Relaxed point defects in SiNbAs (P4/nmm)

Each is one defect in a periodic cell, named by the atoms that it adds and removes. Nearby atoms may have rearranged, and its site needn't be the most stable one. Unless it was free, the lattice is the bulk crystal's, which may come from another functional.

One interstitial H atom (As4HNb4Si4), relaxed in r2SCAN with the lattice free:
13
Lattice="-3.5257 -3.5251 0.0001 0 7.0501 -0.0003 0 -17.6248 -7.9532" pbc="T T T"
Si -0.82 -16.716 -7.891
Si -2.597 -14.968 -7.903
Si -0.847 -13.191 -7.891
Si -2.597 -18.504 -7.795
Nb -2.597 -13.216 -5.879
Nb -2.597 -9.672 -5.881
As -0.838 -11.454 -4.826
As -0.83 -7.929 -4.827
As -2.597 -6.092 -3.11
As -2.597 -2.623 -3.037
Nb -0.832 -4.379 -1.962
Nb -0.835 -0.854 -1.962
H -2.597 -0.264 -1.424
